Relaxed surfaces of Au2Ni9O13 (P2/m)

Miller indices refer to the conventional cell with roughly a = 5.0 Å, b = 2.9 Å, c = 35.8 Å, beta = 90.2°. A slab's termination, or an adsorbate's site, needn't be the most stable one. Unless it was free, the lattice is the bulk crystal's, which may come from another functional.

A (001) slab with H2O added as an adsorbate (8 Au, 2 H, 36 Ni and 53 O atoms, net moment 4.3 μB), relaxed in r2SCAN with the first 93 atoms held:
99
Lattice="5.1068 0 0 0 5.6791 0 0 0 50.562" pbc="T T F"
O 3.181 0 5.976
O 0.691 1.41 6.035
O 0.691 4.269 6.035
Ni 4.883 0 6.9
Ni 2.36 1.378 6.924
Ni 4.96 2.84 6.906
Ni 2.36 4.301 6.924
O 4.023 1.459 7.733
O 4.023 4.22 7.733
O 1.642 2.84 7.884
O 1.386 0 7.964
Au 1.683 0 9.919
Au 1.683 2.84 9.919
O 1.968 0 11.892
O 1.968 2.84 11.892
O 4.714 1.42 12.093
O 4.714 4.259 12.093
Ni 3.817 0 12.94
Ni 1.263 1.42 12.94
Ni 3.817 2.84 12.94
Ni 1.263 4.259 12.94
O 2.919 1.42 13.788
O 2.919 4.259 13.788
O 0.555 0 13.988
O 0.555 2.84 13.988
Au 0.864 0 15.958
Au 0.864 2.84 15.958
O 1.176 0 17.927
O 1.176 2.84 17.927
O 3.929 1.42 18.126
O 3.929 4.259 18.126
Ni 3.031 0 18.972
Ni 0.479 1.42 18.978
Ni 3.031 2.84 18.972
Ni 0.479 4.259 18.978
O 2.136 1.42 19.82
O 2.136 4.259 19.82
O 4.886 0 20.017
O 4.886 2.84 20.017
Au 5.077 0 22.003
Au 5.077 2.84 22.003
O 5.094 0 23.978
O 5.094 2.84 23.978
O 2.489 1.42 24.069
O 2.489 4.259 24.069
Ni 4.176 1.42 24.933
Ni 4.176 4.259 24.933
Ni 1.685 0 24.976
Ni 1.685 2.84 24.976
O 0.94 1.42 26.179
O 0.94 4.259 26.179
O 3.468 0 26.277
O 3.468 2.84 26.277
Ni 0.022 0 27.435
Ni 2.585 1.42 27.444
Ni 0.022 2.84 27.435
Ni 2.585 4.259 27.444
O 1.715 0 28.664
O 4.287 1.42 28.665
O 1.715 2.84 28.664
O 4.287 4.259 28.665
Ni 3.415 0 29.885
Ni 0.862 1.42 29.887
Ni 3.415 2.84 29.885
Ni 0.862 4.259 29.887
O 0.001 0 31.109
O 2.554 1.42 31.109
O 0.001 2.84 31.109
O 2.554 4.259 31.109
Ni 1.693 0 32.333
Ni 4.246 1.42 32.332
Ni 1.693 2.84 32.333
Ni 4.246 4.259 32.332
O 3.394 0 33.554
O 0.822 1.42 33.553
O 3.394 2.84 33.554
O 0.822 4.259 33.553
Ni 5.086 0 34.784
Ni 2.523 1.42 34.775
Ni 5.086 2.84 34.784
Ni 2.523 4.259 34.775
O 1.64 0 35.941
O 1.64 2.84 35.941
O 4.169 1.42 36.04
O 4.169 4.259 36.04
Ni 3.424 0 37.243
Ni 3.424 2.84 37.243
Ni 0.933 1.42 37.285
Ni 0.933 4.259 37.285
O 0.015 0 38.241
O 2.62 1.42 38.15
O 0.015 2.84 38.241
O 2.62 4.259 38.15
Au 4.921 0 40.192
Au 5.051 2.84 40.231
O 0.008 2.84 42.133
O 4.627 0 42.244
H 5.027 0.827 42.589
H 5.027 4.852 42.589

A (001) slab (8 Au, 36 Ni and 52 O atoms, net moment 4.2 μB), relaxed in r2SCAN with the first 93 atoms held:
96
Lattice="5.1068 0 0 0 5.6791 0 0 0 50.562" pbc="T T F"
O 3.181 0 5.976
O 0.691 1.41 6.035
O 0.691 4.269 6.035
Ni 4.883 0 6.9
Ni 2.36 1.378 6.924
Ni 4.96 2.84 6.906
Ni 2.36 4.301 6.924
O 4.023 1.459 7.733
O 4.023 4.22 7.733
O 1.642 2.84 7.884
O 1.386 0 7.964
Au 1.683 0 9.919
Au 1.683 2.84 9.919
O 1.968 0 11.892
O 1.968 2.84 11.892
O 4.714 1.42 12.093
O 4.714 4.259 12.093
Ni 3.817 0 12.94
Ni 1.263 1.42 12.94
Ni 3.817 2.84 12.94
Ni 1.263 4.259 12.94
O 2.919 1.42 13.788
O 2.919 4.259 13.788
O 0.555 0 13.988
O 0.555 2.84 13.988
Au 0.864 0 15.958
Au 0.864 2.84 15.958
O 1.176 0 17.927
O 1.176 2.84 17.927
O 3.929 1.42 18.126
O 3.929 4.259 18.126
Ni 3.031 0 18.972
Ni 0.479 1.42 18.978
Ni 3.031 2.84 18.972
Ni 0.479 4.259 18.978
O 2.136 1.42 19.82
O 2.136 4.259 19.82
O 4.886 0 20.017
O 4.886 2.84 20.017
Au 5.077 0 22.003
Au 5.077 2.84 22.003
O 5.094 0 23.978
O 5.094 2.84 23.978
O 2.489 1.42 24.069
O 2.489 4.259 24.069
Ni 4.176 1.42 24.933
Ni 4.176 4.259 24.933
Ni 1.685 0 24.976
Ni 1.685 2.84 24.976
O 0.94 1.42 26.179
O 0.94 4.259 26.179
O 3.468 0 26.277
O 3.468 2.84 26.277
Ni 0.022 0 27.435
Ni 2.585 1.42 27.444
Ni 0.022 2.84 27.435
Ni 2.585 4.259 27.444
O 1.715 0 28.664
O 4.287 1.42 28.665
O 1.715 2.84 28.664
O 4.287 4.259 28.665
Ni 3.415 0 29.885
Ni 0.862 1.42 29.887
Ni 3.415 2.84 29.885
Ni 0.862 4.259 29.887
O 0.001 0 31.109
O 2.554 1.42 31.109
O 0.001 2.84 31.109
O 2.554 4.259 31.109
Ni 1.693 0 32.333
Ni 4.246 1.42 32.332
Ni 1.693 2.84 32.333
Ni 4.246 4.259 32.332
O 3.394 0 33.554
O 0.822 1.42 33.553
O 3.394 2.84 33.554
O 0.822 4.259 33.553
Ni 5.086 0 34.784
Ni 2.523 1.42 34.775
Ni 5.086 2.84 34.784
Ni 2.523 4.259 34.775
O 1.64 0 35.941
O 1.64 2.84 35.941
O 4.169 1.42 36.04
O 4.169 4.259 36.04
Ni 3.424 0 37.243
Ni 3.424 2.84 37.243
Ni 0.933 1.42 37.285
Ni 0.933 4.259 37.285
O 0.015 0 38.241
O 2.62 1.42 38.15
O 0.015 2.84 38.241
O 2.62 4.259 38.15
Au 5.069 2.84 40.232
Au 5.068 0 40.283
O 5.078 2.84 42.094

A (001) slab with NH3 added as an adsorbate (8 Au, 3 H, 1 N, 36 Ni and 52 O atoms, net moment 4.4 μB), relaxed in r2SCAN with the first 93 atoms held:
100
Lattice="5.1068 0 0 0 5.6791 0 0 0 50.562" pbc="T T F"
O 3.181 0 5.976
O 0.691 1.41 6.035
O 0.691 4.269 6.035
Ni 4.883 0 6.9
Ni 2.36 1.378 6.924
Ni 4.96 2.84 6.906
Ni 2.36 4.301 6.924
O 4.023 1.459 7.733
O 4.023 4.22 7.733
O 1.642 2.84 7.884
O 1.386 0 7.964
Au 1.683 0 9.919
Au 1.683 2.84 9.919
O 1.968 0 11.892
O 1.968 2.84 11.892
O 4.714 1.42 12.093
O 4.714 4.259 12.093
Ni 3.817 0 12.94
Ni 1.263 1.42 12.94
Ni 3.817 2.84 12.94
Ni 1.263 4.259 12.94
O 2.919 1.42 13.788
O 2.919 4.259 13.788
O 0.555 0 13.988
O 0.555 2.84 13.988
Au 0.864 0 15.958
Au 0.864 2.84 15.958
O 1.176 0 17.927
O 1.176 2.84 17.927
O 3.929 1.42 18.126
O 3.929 4.259 18.126
Ni 3.031 0 18.972
Ni 0.479 1.42 18.978
Ni 3.031 2.84 18.972
Ni 0.479 4.259 18.978
O 2.136 1.42 19.82
O 2.136 4.259 19.82
O 4.886 0 20.017
O 4.886 2.84 20.017
Au 5.077 0 22.003
Au 5.077 2.84 22.003
O 5.094 0 23.978
O 5.094 2.84 23.978
O 2.489 1.42 24.069
O 2.489 4.259 24.069
Ni 4.176 1.42 24.933
Ni 4.176 4.259 24.933
Ni 1.685 0 24.976
Ni 1.685 2.84 24.976
O 0.94 1.42 26.179
O 0.94 4.259 26.179
O 3.468 0 26.277
O 3.468 2.84 26.277
Ni 0.022 0 27.435
Ni 2.585 1.42 27.444
Ni 0.022 2.84 27.435
Ni 2.585 4.259 27.444
O 1.715 0 28.664
O 4.287 1.42 28.665
O 1.715 2.84 28.664
O 4.287 4.259 28.665
Ni 3.415 0 29.885
Ni 0.862 1.42 29.887
Ni 3.415 2.84 29.885
Ni 0.862 4.259 29.887
O 0.001 0 31.109
O 2.554 1.42 31.109
O 0.001 2.84 31.109
O 2.554 4.259 31.109
Ni 1.693 0 32.333
Ni 4.246 1.42 32.332
Ni 1.693 2.84 32.333
Ni 4.246 4.259 32.332
O 3.394 0 33.554
O 0.822 1.42 33.553
O 3.394 2.84 33.554
O 0.822 4.259 33.553
Ni 5.086 0 34.784
Ni 2.523 1.42 34.775
Ni 5.086 2.84 34.784
Ni 2.523 4.259 34.775
O 1.64 0 35.941
O 1.64 2.84 35.941
O 4.169 1.42 36.04
O 4.169 4.259 36.04
Ni 3.424 0 37.243
Ni 3.424 2.84 37.243
Ni 0.933 1.42 37.285
Ni 0.933 4.259 37.285
O 0.015 0 38.241
O 2.62 1.42 38.15
O 0.015 2.84 38.241
O 2.62 4.259 38.15
Au 4.985 2.839 40.228
Au 4.826 5.678 40.194
O 4.997 2.839 42.127
N 4.443 5.676 42.207
H 3.44 5.677 42.351
H 4.822 0.868 42.594
H 4.819 4.8 42.59
